Relaxed point defects in AlO6Ag2Ga2H (P21/m)

Each is one defect in a periodic cell, named by the atoms that it adds and removes. Nearby atoms may have rearranged, and its site needn't be the most stable one. Unless it was free, the lattice is the bulk crystal's, which may come from another functional.

Zn in place of one Ga atom (Ag24Al12Ga23H12O72Zn, charge -1), loosely relaxed in r2SCAN+rVV10:
144
Lattice="-10.173 0 -0.0033 -5.0865 8.8102 -0.0017 0.0239 0 -16.8069" pbc="T T T"
Al -8.87 0.735 -16.806
Al -3.786 0.736 -16.801
Al -6.33 2.203 -16.806
Al -8.871 3.672 -16.805
Al -3.785 3.671 -16.804
Al -13.958 6.609 -16.807
Al -8.872 6.609 -16.805
Al -11.416 8.079 -16.808
O -10.57 0.735 -15.879
O -5.484 0.735 -15.867
O -8.024 2.202 -15.867
O -2.936 2.204 -15.866
O -10.57 3.672 -15.875
O -5.483 3.673 -15.871
O -13.11 5.141 -15.87
O -8.023 5.14 -15.868
O -10.569 6.608 -15.873
O -5.483 6.609 -15.873
O -13.11 8.079 -15.869
O -8.023 8.077 -15.868
Ag -10.562 0.735 -13.786
Ag -5.477 0.735 -13.765
Ag -8.032 2.215 -13.757
Ag -2.936 2.201 -13.755
Ag -10.569 3.674 -13.776
Ag -5.485 3.668 -13.774
Ag -8.032 5.147 -13.757
Ag -2.945 5.134 -13.756
Ag -10.572 6.613 -13.775
Ag -5.482 6.607 -13.775
Ag -13.118 8.066 -13.759
Ag -8.023 8.078 -13.757
O -10.559 0.734 -11.71
O -5.407 0.734 -11.689
O -2.934 2.201 -11.658
O -8.068 2.293 -11.679
O -10.569 3.682 -11.694
O -5.479 3.66 -11.689
O -2.962 5.112 -11.661
O -8.049 5.167 -11.662
O -10.566 6.617 -11.69
O -5.482 6.595 -11.693
O -13.154 7.984 -11.681
O -8.019 8.077 -11.66
Zn -7.188 0.735 -10.653
Ga -9.733 2.198 -10.675
Ga -4.641 2.196 -10.681
Ga -7.175 3.685 -10.654
Ga -9.746 5.145 -10.668
Ga -4.66 5.133 -10.667
Ga -12.261 6.593 -10.656
Ga -14.818 8.078 -10.675
Ga -9.727 8.081 -10.681
Ga -2.06 0.733 -10.635
Ga -12.244 3.667 -10.638
Ga -7.156 6.61 -10.638
O -11.411 2.206 -9.654
O -11.416 5.135 -9.654
O -6.329 5.141 -9.652
O -6.323 8.071 -9.652
O -8.956 0.734 -9.618
O -3.787 0.733 -9.619
O -6.281 2.279 -9.613
O -8.886 3.687 -9.621
O -3.79 3.666 -9.624
O -8.877 6.61 -9.626
O -3.801 6.59 -9.618
O -11.368 7.999 -9.614
H -6.301 2.257 -8.576
H -8.907 3.684 -8.552
H -3.812 3.662 -8.556
H -8.898 6.611 -8.557
H -11.39 8.016 -8.573
H -8.963 0.733 -8.542
H -3.803 0.732 -8.543
H -3.821 6.59 -8.548
H -11.417 2.2 -8.244
H -11.429 5.136 -8.246
H -6.343 5.14 -8.244
H -6.331 8.075 -8.242
O -8.926 0.733 -7.162
O -3.815 0.732 -7.162
O -6.357 2.207 -7.15
O -1.267 2.2 -7.177
O -8.921 3.675 -7.157
O -3.824 3.667 -7.157
O -11.447 5.134 -7.182
O -6.36 5.141 -7.18
O -8.91 6.607 -7.159
O -3.834 6.6 -7.156
O -11.443 8.067 -7.155
O -6.353 8.075 -7.178
Ga -5.524 0.732 -6.177
Ga -8.05 2.203 -6.19
Ga -2.995 2.195 -6.163
Ga -5.513 3.64 -6.152
Ga -8.084 5.142 -6.163
Ga -2.998 5.132 -6.162
Ga -10.6 6.635 -6.154
Ga -13.135 8.073 -6.193
Ga -8.082 8.079 -6.164
Ga -10.576 0.733 -6.128
Ga -10.582 3.673 -6.134
Ga -5.496 6.602 -6.132
O -7.224 0.731 -5.126
O -2.105 0.731 -5.143
O -9.76 2.205 -5.119
O -4.663 2.191 -5.104
O -7.215 3.693 -5.131
O -2.113 3.662 -5.146
O -4.687 5.123 -5.117
O -9.774 5.151 -5.12
O -12.302 6.581 -5.134
O -7.2 6.613 -5.147
O -9.75 8.082 -5.105
O -4.672 8.068 -5.118
Ag -7.202 6.609 -3.05
Ag -7.21 0.733 -3.046
Ag -2.113 0.732 -3.048
Ag -9.745 2.202 -3.035
Ag -4.662 2.197 -3.028
Ag -7.208 3.674 -3.046
Ag -2.116 3.667 -3.049
Ag -9.753 5.143 -3.036
Ag -4.666 5.132 -3.033
Ag -12.295 6.601 -3.048
Ag -9.747 8.078 -3.03
Ag -4.658 8.073 -3.034
O -7.201 0.736 -0.936
O -2.116 0.735 -0.937
O -9.741 2.205 -0.935
O -4.657 2.203 -0.93
O -12.288 3.672 -0.94
O -7.202 3.671 -0.935
O -9.743 5.142 -0.935
O -4.656 5.14 -0.932
O -12.288 6.61 -0.937
O -7.202 6.609 -0.938
O -14.828 8.076 -0.937
O -9.743 8.078 -0.931
Al -11.44 2.204 -0.005
Al -11.44 5.141 -0.004
Al -6.353 5.14 -0.002
Al -6.353 8.077 -0.004
